Relaxed structures from a DFT study of a (110) superlattice of rutile TiO2 and ZrO2; 1 and 1 cation planes in turn, stress-free

They can include metastable forms, forms that only their symmetry keeps from distorting, and reference structures, such as a clean host or a free molecule. Many lattices were held, and may come from another functional. Learned potentials proposed many of the starting structures, and made any amorphous part.

A crystal, started in the rutile structure (TiZrO4), loosely relaxed in PBEsol with the lattice free:
{"group": "P2_1", "cell": {"a": 6.653, "b": 6.281, "c": 6.743, "beta": 90.04}, "sites": [["O", "2a", 0.0047, 0.7326, 0.6952], ["O", "2a", 0.0054, 0.7525, 0.3045], ["O", "2a", 0.2066, 0.9979, 0.9923], ["O", "2a", 0.2067, 0.4904, 0.0086], ["O", "2a", 0.3087, 0.999, 0.5116], ["O", "2a", 0.3203, 0.4829, 0.4915], ["O", "2a", 0.4968, 0.7193, 0.7922], ["O", "2a", 0.4982, 0.7489, 0.1912], ["Ti", "2a", 0.4877, 0.2139, 0.5224], ["Ti", "2a", 0.4998, 0.0238, 0.0235], ["Zr", "2a", 0.0051, 0.7455, 0.9994], ["Zr", "2a", 0.0093, 0.4923, 0.4875]]}

A crystal, started in the rutile structure (TiZrO4), relaxed in PBEsol with the lattice free:
{"group": "Pc", "cell": {"a": 6.807, "b": 6.642, "c": 6.251, "beta": 90.82}, "sites": [["O", "2a", 0.0021, 0.2071, 0.9997], ["O", "2a", 0.0023, 0.207, 0.5053], ["O", "2a", 0.2027, 0.4988, 0.2331], ["O", "2a", 0.3068, 0.0031, 0.2471], ["O", "2a", 0.4993, 0.314, 0.5019], ["O", "2a", 0.4998, 0.3173, 0.9925], ["O", "2a", 0.6999, 0.003, 0.2517], ["O", "2a", 0.8174, 0.4979, 0.2564], ["Ti", "2a", 0.4708, 0.4914, 0.7353], ["Ti", "2a", 0.9811, 0.4999, 0.5341], ["Zr", "2a", 0.0037, 0.0039, 0.2537], ["Zr", "2a", 0.504, 0.0028, 0.9994]]}

A crystal, started in the rutile structure (TiZrO4), relaxed in r2SCAN+rVV10 with the lattice free:
{"group": "Pc", "cell": {"a": 6.799, "b": 6.641, "c": 6.267, "beta": 90.7}, "sites": [["O", "2a", 0.0026, 0.2075, 0.0007], ["O", "2a", 0.0027, 0.2075, 0.5038], ["O", "2a", 0.202, 0.4992, 0.2357], ["O", "2a", 0.3071, 0.0018, 0.2475], ["O", "2a", 0.4991, 0.3151, 0.5003], ["O", "2a", 0.4993, 0.3167, 0.9948], ["O", "2a", 0.7005, 0.0018, 0.2514], ["O", "2a", 0.8165, 0.4987, 0.2551], ["Ti", "2a", 0.4706, 0.4955, 0.7363], ["Ti", "2a", 0.981, 0.5, 0.532], ["Zr", "2a", 0.0042, 0.0021, 0.2532], ["Zr", "2a", 0.5045, 0.0014, 0.9994]]}

A crystal, started in the rutile structure (TiZrO4), relaxed in LDA with the lattice free:
{"group": "Pc", "cell": {"a": 6.738, "b": 6.586, "c": 6.204, "beta": 90.79}, "sites": [["O", "2a", 0.0025, 0.2078, 0.9979], ["O", "2a", 0.0028, 0.2078, 0.5047], ["O", "2a", 0.2019, 0.4982, 0.2361], ["O", "2a", 0.3066, 0.0026, 0.2458], ["O", "2a", 0.4996, 0.3162, 0.993], ["O", "2a", 0.4997, 0.316, 0.4993], ["O", "2a", 0.7004, 0.0025, 0.2504], ["O", "2a", 0.8148, 0.4976, 0.2558], ["Ti", "2a", 0.4727, 0.4953, 0.7446], ["Ti", "2a", 0.9813, 0.4999, 0.0323], ["Zr", "2a", 0.0037, 0.0047, 0.2524], ["Zr", "2a", 0.5039, 0.0002, 0.9981]]}
